Relaxed structures: amorphous Al48Sc29Si23 oxide

A learned potential made each cell by melting and quenching, and set its density. DFT then relaxed only the atoms.

A cell of the glass (Al15O50Sc9Si7), relaxed in r2SCAN:
81
Lattice="9.9947 0 0 0 9.9947 0 0 0 9.9947" pbc="T T T"
Si 4.945 1.399 0.021
Al 8.347 5.228 0.362
O 2.554 6.057 0.402
O 0.471 1.057 0.462
O 0.865 8.315 0.481
O 3.454 1.152 0.642
O 8.428 6.879 0.945
Al 1.434 4.861 1.054
O 5.58 2.237 1.251
O 3.258 8.538 1.353
O 1.512 3.169 1.549
O 7.572 4.644 1.799
Al 1.783 7.522 1.801
Si 0.543 1.908 1.905
O 5.805 7.715 1.985
Sc 7.197 2.829 2.328
O 0.918 6.005 2.322
O 9.026 2.144 2.363
Sc 3.572 2.324 2.401
O 3.626 4.326 2.374
Si 4.399 8.24 2.47
Sc 7.218 6.519 2.708
O 1.395 1.086 3.017
O 3.495 6.929 3.221
O 1.378 8.454 3.396
Si 4.091 5.339 3.492
O 4.446 9.403 3.581
O 4.902 2.292 3.849
O 5.667 5.6 3.766
Al 0.263 5.847 3.951
O 8.616 6.419 4.206
Al 0.682 9.927 4.3
O 7.278 3.262 4.351
O 0.587 4.158 4.357
Al 2.308 7.816 4.78
O 6.743 0.792 4.905
Si 6.074 2.331 4.953
O 3.629 5.052 5.026
O 9.116 9.208 4.984
Al 5.481 9.495 5.009
O 6.351 7.955 5.064
O 1.263 6.502 5.238
O 0.062 1.415 5.426
Sc 9.118 3.288 5.38
Sc 5.196 6.365 5.719
O 1.843 9.525 5.751
Sc 8.198 7.619 5.892
O 3.723 7.773 5.864
Al 8.357 0.533 6.013
Sc 1.875 4.525 5.979
O 4.582 0.212 6.393
O 5.434 2.811 6.367
O 2.478 2.545 6.451
O 7.958 2.163 6.703
Al 1.34 1.141 6.767
O 6.921 6.04 6.758
O 9.85 4.361 6.892
Al 3.253 9.123 6.979
Al 4.022 1.834 7.117
O 7.561 9.349 7.11
O 2.008 5.492 7.812
O 0.044 0.773 7.944
O 2.709 0.616 7.956
Sc 6.869 2.933 8.087
O 4.747 5.879 8.071
Al 0.278 5.473 8.165
O 9.421 7.009 8.236
Si 6.351 6.114 8.289
O 3.038 8.163 8.475
O 4.882 2.336 8.671
Al 6.93 9.173 8.74
Al 3.154 6.416 8.77
O 7.141 4.869 9.046
O 6.594 7.51 8.978
Si 9.253 0.94 9.337
O 8.097 2.061 9.443
O 5.689 0.076 9.525
O 8.493 9.469 9.628
Al 9.316 7.866 9.793
Sc 2.327 9.616 9.803
O 0.014 4.825 9.854

A cell of the glass (Al15O50Sc9Si7), relaxed in r2SCAN:
81
Lattice="9.9947 0 0 0 9.9947 0 0 0 9.9947" pbc="T T T"
O 8.633 0.709 0.507
O 2.446 3.341 0.541
O 6.435 2.533 0.949
O 6.574 5.629 1.004
O 9.067 3.644 1.188
Sc 7.229 7.674 1.186
Al 0.136 9.977 1.194
O 3.739 9.166 1.468
Al 7.341 1.189 1.625
O 6.39 9.743 1.734
Sc 4.305 6.039 1.832
O 9.244 8.546 1.828
Si 2.759 3.161 2.095
Sc 7.595 4.549 2.306
O 5.555 7.576 2.358
Si 5.03 9.116 2.393
O 0.604 1.114 2.475
O 3.202 1.703 2.594
Al 9.779 2.691 2.59
O 3.973 4.151 2.66
O 1.355 3.601 2.866
O 2.873 6.743 2.903
O 8.201 1.648 3.033
O 7.944 6.377 3.226
Al 2.035 0.818 3.544
O 1.76 9.08 3.55
O 6.488 3.558 3.69
Sc 9.226 8.121 3.843
O 9.093 3.658 3.976
Si 2.148 7.599 4.028
O 4.913 9.619 3.96
Al 4.935 4.14 4.156
O 0.717 6.773 4.246
O 5.177 5.871 4.421
Al 7.698 2.53 4.516
Sc 0.744 4.755 4.528
Al 6.784 6.587 4.594
O 7.137 8.373 4.634
Si 6.118 9.555 5.113
O 2.277 1.379 5.18
O 6.73 1.073 5.278
O 2.404 4.309 5.375
O 2.932 7.687 5.475
O 9.726 9.114 5.456
O 4.643 3.595 5.799
O 7.49 5.869 6.015
Al 2.976 2.725 6.19
O 7.72 3.223 6.228
Sc 3.74 5.874 6.159
O 9.868 4.934 6.532
O 5.417 9.064 6.491
Sc 3.173 9.706 6.493
O 4.123 1.375 6.846
Sc 5.843 2.295 6.842
Si 8.254 4.692 6.768
Si 0.023 9.072 7.032
O 1.296 0.144 7.369
O 5.109 6.497 7.466
O 0.404 7.602 7.578
O 2.537 5.6 7.703
Al 0.825 5.949 7.714
O 2.259 2.891 7.911
O 8.774 9.665 7.86
Al 5.26 8.164 8.055
O 8.042 4.671 8.421
Al 1.288 1.539 8.535
O 3.725 8.975 8.478
O 6.687 1.404 8.592
O 5.354 3.493 8.615
O 9.648 2.294 8.696
Al 8.379 1.017 8.794
Al 2.547 4.437 9.139
Sc 5.797 5.487 9.084
O 0.71 5.001 9.227
O 6.344 7.75 9.396
Al 9.359 3.92 9.453
Si 5.593 2.207 9.598
O 4.312 1.322 9.825
O 1.516 0.37 9.98
O 3.942 5.459 9.956
Al 3.317 9.907 9.952

A cell of the glass (Al15O50Sc9Si7), relaxed in r2SCAN:
81
Lattice="9.9947 0 0 0 9.9947 0 0 0 9.9947" pbc="T T T"
O 6.975 6.289 0.005
Si 6.846 1.359 0.308
O 4.566 5.139 0.363
Sc 7.741 8.253 0.461
Al 4.794 9.405 0.452
O 8.43 1.573 0.698
O 4.279 7.738 0.836
O 5.896 2.412 1.022
O 6.488 9.914 1
O 9.586 9.095 1.094
Al 2.746 7.014 1.336
O 8.149 4.412 1.426
Al 2.184 2.643 1.482
O 1.717 0.97 1.677
Al 4.398 4.676 2.047
O 4.158 0.21 2.1
O 0.781 3.474 2.064
O 2.03 8.397 2.232
Sc 8.942 2.753 2.343
Al 5.021 1.79 2.406
O 3.711 3.019 2.397
O 7.872 7.691 2.38
O 2.946 5.66 2.48
Si 2.585 9.915 2.569
O 9.993 6.316 2.765
Sc 9.79 8.243 2.878
O 5.808 4.989 3.025
Sc 7.923 5.8 2.972
Sc 1.213 4.969 3.333
O 6.186 1.804 3.705
O 9.468 1.57 3.956
O 9.02 4.029 4.145
O 2.504 0.151 4.152
O 5.995 9.314 4.453
O 7.346 6.388 4.783
Si 9.827 2.806 4.896
Si 6.028 0.829 4.987
O 1.373 3.341 4.962
Sc 5.724 5.149 4.984
O 0.089 8.126 5.021
O 1.544 5.862 5.234
Al 6.468 7.842 5.233
O 3.86 4.269 5.578
O 4.995 6.92 5.551
O 4.604 1.436 5.695
Si 1.167 7.287 5.871
Sc 2.965 0.115 6.028
Al 2.211 4.443 6.072
O 6.363 3.596 6.189
O 2.557 8.026 6.247
O 7.046 0.876 6.275
Al 4.714 3.036 6.455
O 9.62 2.504 6.58
O 0.714 0.095 6.704
O 7.221 8.334 6.753
Al 4.13 7.521 6.916
Sc 9.135 8.751 6.949
O 4.624 9.213 7.034
O 2.36 1.871 7.277
O 0.414 7.119 7.341
Si 0.76 1.525 7.414
Sc 7.551 2.613 7.4
Al 6.267 9.559 7.73
O 1.919 4.814 7.765
O 4.345 3.324 8.127
O 4.27 6.324 8.187
O 6.647 1.177 8.684
Al 0.879 5.987 8.676
Al 3.367 2.038 8.844
O 8.666 9.361 8.778
O 7.662 3.865 8.856
O 0.417 1.536 8.96
Al 3.377 4.788 9.025
O 5.915 8.445 9.16
O 3.917 0.548 9.445
O 9.388 5.762 9.47
Al 5.249 6.711 9.651
Al 9.575 0.385 9.945
O 2.61 3.229 9.895
Si 8.035 5.013 9.903
O 2.115 6.259 9.864

A cell of the glass (Al15O50Sc9Si7), relaxed in r2SCAN:
81
Lattice="9.9947 0 0 0 9.9947 0 0 0 9.9947" pbc="T T T"
O 0.317 3.145 0.03
Sc 1.373 5.925 0.054
Al 1.35 1.55 0.287
O 2.029 7.677 0.305
Sc 3.502 8.792 0.487
Al 6.397 1.818 0.558
O 6.634 5.577 0.708
O 5.278 3.335 1.116
Sc 7.909 7.298 1.183
O 7.697 3.113 1.303
O 8.994 8.975 1.394
O 2.496 2.338 1.55
Al 9.437 2.819 1.566
Sc 3.32 4.233 1.623
Si 6.523 4.238 1.631
O 0.171 1.227 1.689
O 4.297 6.064 1.711
O 6.306 0.603 1.817
O 1.329 5.158 2.011
O 4.493 8.793 2.416
Al 9.745 9.843 2.699
Si 5.373 0.091 3.016
Al 4.872 7.138 2.964
O 6.651 7.214 3.007
O 8.93 5.909 3.054
O 9.742 3.413 3.222
O 6.413 4.537 3.221
Al 2.953 2.133 3.25
Si 0.291 4.994 3.284
O 1.204 9.145 3.403
O 4.337 1.195 3.467
O 3.514 3.76 3.593
Al 7.382 5.907 3.948
O 8.777 0.553 3.99
O 1.805 1.462 4.4
O 4.169 6.493 4.446
O 6.067 9.673 4.481
Si 1.885 9.819 4.698
O 0.856 5.148 4.754
Sc 4.827 4.565 4.89
Sc 9.816 2.024 5.069
O 3.292 9.13 5.084
Al 7.779 9.805 5.372
O 6.759 5.435 5.517
O 8.798 8.321 5.518
Al 3.226 7.132 5.845
O 1.464 7.381 6.014
Al 4.853 9.455 6.024
O 0.85 9.862 6.005
O 8.301 1.349 6.338
Si 0.208 8.359 6.327
Al 1.2 4.846 6.433
O 0.449 3.195 6.614
O 2.998 5.258 6.569
O 5.258 3.628 6.682
O 4.567 7.852 6.781
O 6.556 9.55 6.857
O 4.288 0.816 7.049
Al 6.732 4.814 7.227
Sc 6.552 1.678 7.506
O 7.795 6.263 7.744
O 7.612 3.428 7.883
Al 3.938 4.405 7.887
O 0.47 5.558 7.928
O 9.776 8.074 7.892
Sc 6.255 7.784 8.023
Sc 9.376 2.468 8.257
O 3.085 2.876 8.258
O 5.4 5.505 8.289
Si 9.245 6.585 8.361
Si 3.787 1.457 8.461
O 0.176 0.699 9.111
O 5.258 1.6 9.18
O 7.7 1.225 9.383
O 7.587 8.402 9.449
O 2.853 0.585 9.52
O 3.306 5.096 9.591
O 4.945 7.769 9.622
Al 8.742 9.765 9.735
Al 4.899 6.027 9.98
O 9.346 6.402 9.981

A cell of the glass (Al15O50Sc9Si7), relaxed in r2SCAN:
81
Lattice="9.9947 0 0 0 9.9947 0 0 0 9.9947" pbc="T T T"
Sc 4.27 0.392 0.049
O 0.902 2.611 0.019
Si 9.954 3.884 0.21
Al 7.245 2.386 0.45
O 4.272 5.118 0.466
Sc 5.027 7.064 0.57
Sc 8.334 8.233 0.637
O 5.687 3.081 0.934
O 2.567 0.466 1.022
O 8.47 6.37 1.223
O 0.517 8.112 1.247
Al 1.8 2.003 1.421
Si 4.443 3.967 1.647
O 8.332 1.952 1.743
O 3.179 3.007 1.68
O 4.517 8.748 1.74
O 9.947 4.159 1.832
Sc 0.474 6.232 1.852
Sc 2.385 8.617 1.911
O 7.193 9.471 2.151
O 6.162 6.874 2.304
O 2.44 6.614 2.61
Al 7.588 5.872 2.674
Al 8.224 0.654 2.926
O 0.8 1.709 2.891
Al 5.872 8.584 2.97
Al 9.22 3.099 3.108
O 4.646 4.702 3.058
O 7.634 4.178 3.237
O 9.414 9.429 3.521
O 9.052 6.476 3.691
Al 3.527 5.84 3.818
O 2.306 9.305 3.848
Al 0.885 0.345 4.027
O 8.408 1.813 4.261
O 5.131 9.857 4.33
O 6.992 8.073 4.439
Al 8.78 8.073 4.421
O 4.536 7.315 4.546
O 9.991 3.85 4.607
Al 6.823 3.817 4.796
O 5.666 2.533 4.955
Al 3.6 9.07 5.05
O 2.695 5.016 5.083
O 6.503 5.559 5.091
Si 6.012 7.065 5.358
Si 5.221 1.096 5.46
Sc 9.311 5.437 5.589
O 0.542 0.562 5.713
O 3.643 0.943 5.902
Sc 9.586 2.308 5.918
O 9.466 7.817 5.975
O 8.02 3.784 6.234
Si 2.235 4.486 6.525
O 3.294 8.34 6.576
O 1.712 2.892 6.69
O 6.095 0.587 6.751
O 0.88 5.352 6.924
O 6.226 7.531 6.85
Al 2.725 1.563 7.342
Sc 9.903 9.278 7.295
O 8.566 1.051 7.493
O 3.44 4.61 7.576
O 8.54 5.782 7.663
O 1.891 0.101 7.95
Si 7 1.266 7.913
Al 7.587 4.272 7.972
Si 2.639 8.606 8
O 6.504 2.833 8.055
Al 7.165 6.958 8.214
O 1.318 7.713 8.19
Al 0.141 6.411 8.288
O 6.272 5.332 8.539
O 3.896 1.855 8.663
O 8.851 7.976 8.656
Sc 4.754 3.936 8.788
O 3.682 8.542 9.263
O 6.753 0.875 9.505
O 8.432 3.574 9.552
O 0.492 5.358 9.708
O 6.556 7.8 9.666

A cell of the glass (Al15O50Sc9Si7), relaxed in r2SCAN:
81
Lattice="9.9947 0 0 0 9.9947 0 0 0 9.9947" pbc="T T T"
Sc 8.408 2.151 0.022
O 0.39 0.736 0.079
O 2.729 2.816 0.112
Al 6.961 5.566 0.311
Al 2.101 1.117 0.355
O 6.087 1.967 0.45
Al 4.626 8.128 0.633
O 2.289 5.599 0.721
O 0.795 8.024 0.802
Si 6.202 0.392 0.958
Sc 4.697 3.388 1.03
O 7.872 0.322 1.087
O 5.931 7.063 1.089
O 4.541 9.892 1.109
Al 9.209 9.023 1.369
Si 1.862 6.975 1.476
O 3.27 7.775 1.782
O 8.688 2.607 1.947
O 7.81 5.382 1.981
O 2.368 0.67 2.141
O 5.307 4.699 2.533
O 9.783 0.257 2.644
O 8.444 7.955 2.551
O 6.111 0.383 2.703
Al 4.257 0.628 2.769
O 4.338 2.372 2.845
Al 8.186 3.942 2.914
Sc 6.279 6.538 2.947
O 1.328 6.802 3.026
Si 1.182 0.718 3.286
Sc 7.906 1.091 3.251
Sc 9.277 6.631 3.659
Al 5.303 3.487 3.807
O 1.186 2.231 3.866
O 7.003 2.996 3.879
O 9.626 4.426 3.914
Sc 2.843 7.895 4.032
O 4.721 7.085 4.121
O 3.843 9.892 4.335
O 1.323 9.553 4.46
O 7.454 6.224 4.579
Si 0.453 3.339 4.829
O 8.335 0.046 5.124
O 4.385 4.211 5.19
Al 4.365 6.002 5.433
Al 9.896 9.262 5.528
O 2.713 6.602 5.609
O 9.785 7.494 5.564
O 9.439 2.518 5.744
O 1.567 4.095 5.78
Si 4.158 0.491 5.855
O 5.721 0.787 5.919
O 3.324 1.814 6.275
Al 3.179 3.542 6.348
Al 7.22 0.235 6.528
Sc 7.499 6.554 6.49
Sc 1.014 6.149 6.714
O 5.435 6.113 6.818
O 3.815 9.203 6.832
O 8.968 5.359 6.958
O 0.251 0.079 7.074
Al 9.451 1.673 7.247
O 7.283 8.577 7.249
O 7.869 1.207 7.835
O 1.738 7.802 7.827
O 3.366 4.579 7.904
Si 3.12 8.591 8.139
Al 9.291 4.447 8.412
Al 4.729 5.764 8.382
O 9.852 2.781 8.522
O 0.876 5.187 8.563
O 7.074 6.68 8.837
O 4.088 7.486 8.95
Si 7.288 8.292 8.873
Sc 0.542 9.135 8.883
O 2.643 9.777 9.169
Al 2.202 4.426 9.395
O 8.728 8.531 9.546
O 8.032 4.264 9.6
O 6.153 9.203 9.621
O 5.348 4.851 9.738
